Relaxed surfaces of Pt2AlInGa (P3m1)

Miller indices refer to the conventional cell with roughly a = 4.3 Å, c = 5.4 Å. A slab's termination, or an adsorbate's site, needn't be the most stable one. Unless it was free, the lattice is the bulk crystal's, which may come from another functional.

A (0001) slab (2 Al, 2 Ga, 2 In and 4 Pt atoms), relaxed in RPBE with the first 5 atoms held:
10
Lattice="4.3734 0 0 -2.1867 3.7875 0 0 0 23.7915" pbc="T T F"
In 0 2.525 5.825
Pt 2.187 1.262 7.098
Al 0 0 7.897
Pt 0 2.525 8.762
Ga 2.187 1.262 9.845
In 0 2.525 11.472
Pt 2.187 1.262 12.557
Al 0 0 13.627
Pt 0 2.525 14.375
Ga 2.187 1.262 15.26

A (0001) slab (2 Al, 2 Ga, 2 In and 4 Pt atoms), relaxed in RPBE with the first 5 atoms held:
10
Lattice="4.3734 0 0 -2.1867 3.7875 0 0 0 23.7915" pbc="T T F"
Ga 2.187 1.262 5.993
Pt 0 2.525 6.893
Al 0 0 7.66
Pt 2.187 1.262 8.662
In 0 2.525 9.845
Ga 2.187 1.262 11.517
Pt 0 2.525 12.529
Al 0 0 13.422
Pt 2.187 1.262 14.227
In 0 2.525 15.486

A (0001) slab with CO added as an adsorbate (6 Al, 1 C, 6 Ga, 6 In, 1 O and 12 Pt atoms), relaxed in RPBE with the first 15 atoms held:
32
Lattice="0 7.5749 0 -6.5601 3.7875 0 0 0 23.7915" pbc="T T F"
In -4.373 2.525 5.825
In 0 2.525 5.825
In -2.187 6.312 5.825
Pt -2.187 1.262 7.098
Pt -4.373 5.05 7.098
Pt 0 5.05 7.098
Al 0 0 7.897
Al -2.187 3.787 7.897
Al -4.373 7.575 7.897
Pt -4.373 2.525 8.762
Pt 0 2.525 8.762
Pt -2.187 6.312 8.762
Ga -2.187 1.262 9.845
Ga -4.373 5.05 9.845
Ga 0 5.05 9.845
In -4.4 2.6 11.491
In -6.507 6.28 11.496
In -2.265 6.297 11.491
Pt -2.192 1.293 12.537
Pt -0.029 5.037 12.537
Pt -4.412 5.072 12.858
Al -0.017 0.049 13.625
Al -2.147 3.765 13.557
Al -4.422 7.565 13.628
Pt -2.173 6.337 14.363
Pt -4.388 10.075 14.365
Pt -0.068 2.567 14.636
Ga -0.018 5.171 15.242
Ga -2.297 8.794 15.242
Ga -4.006 4.837 15.544
C -5.693 5.831 16.423
O -5.989 6.028 17.554

A (0001) slab with CO added as an adsorbate (6 Al, 1 C, 6 Ga, 6 In, 1 O and 12 Pt atoms), relaxed in RPBE with the first 15 atoms held:
32
Lattice="0 7.5749 0 -6.5601 3.7875 0 0 0 23.7915" pbc="T T F"
Ga -2.187 1.262 5.993
Ga -4.373 5.05 5.993
Ga 0 5.05 5.993
Pt -4.373 2.525 6.893
Pt 0 2.525 6.893
Pt -2.187 6.312 6.893
Al 0 0 7.66
Al -2.187 3.787 7.66
Al -4.373 7.575 7.66
Pt -2.187 1.262 8.662
Pt -4.373 5.05 8.662
Pt 0 5.05 8.662
In -4.373 2.525 9.845
In 0 2.525 9.845
In -2.187 6.312 9.845
Ga -2.193 1.266 11.504
Ga -4.377 5.053 11.465
Ga -0.004 5.052 11.465
Pt -4.342 2.507 12.546
Pt -0.05 2.506 12.545
Pt -2.195 6.366 12.545
Al -0.029 0.017 13.344
Al -2.195 3.769 13.343
Al -4.362 7.591 13.343
Pt -4.382 5.056 14.073
Pt -0.009 5.054 14.073
Pt -2.198 1.269 14.276
In -4.869 2.811 15.743
In -2.195 5.749 15.749
In -6.076 6.602 15.749
C -2.194 1.267 16.159
O -2.192 1.266 17.332

A (0001) slab (6 Al, 6 Ga, 6 In and 12 Pt atoms), relaxed in RPBE with the first 15 atoms held:
30
Lattice="0 7.5749 0 -6.5601 3.7875 0 0 0 23.7915" pbc="T T F"
In -4.373 2.525 5.825
In 0 2.525 5.825
In -2.187 6.312 5.825
Pt -2.187 1.262 7.098
Pt -4.373 5.05 7.098
Pt 0 5.05 7.098
Al 0 0 7.897
Al -2.187 3.787 7.897
Al -4.373 7.575 7.897
Pt -4.373 2.525 8.762
Pt 0 2.525 8.762
Pt -2.187 6.312 8.762
Ga -2.187 1.262 9.845
Ga -4.373 5.05 9.845
Ga 0 5.05 9.845
In -4.377 2.536 11.482
In -0.012 2.532 11.481
In -2.198 6.31 11.482
Pt -4.388 5.059 12.569
Pt -0.008 5.057 12.558
Pt -2.197 8.841 12.558
Al -2.192 3.791 13.65
Al -4.382 7.583 13.652
Al -0.011 7.578 13.651
Pt -4.385 2.534 14.376
Pt -0.009 2.531 14.379
Pt -2.2 6.318 14.376
Ga -2.195 1.273 15.259
Ga -4.378 5.053 15.27
Ga -0.013 5.053 15.259
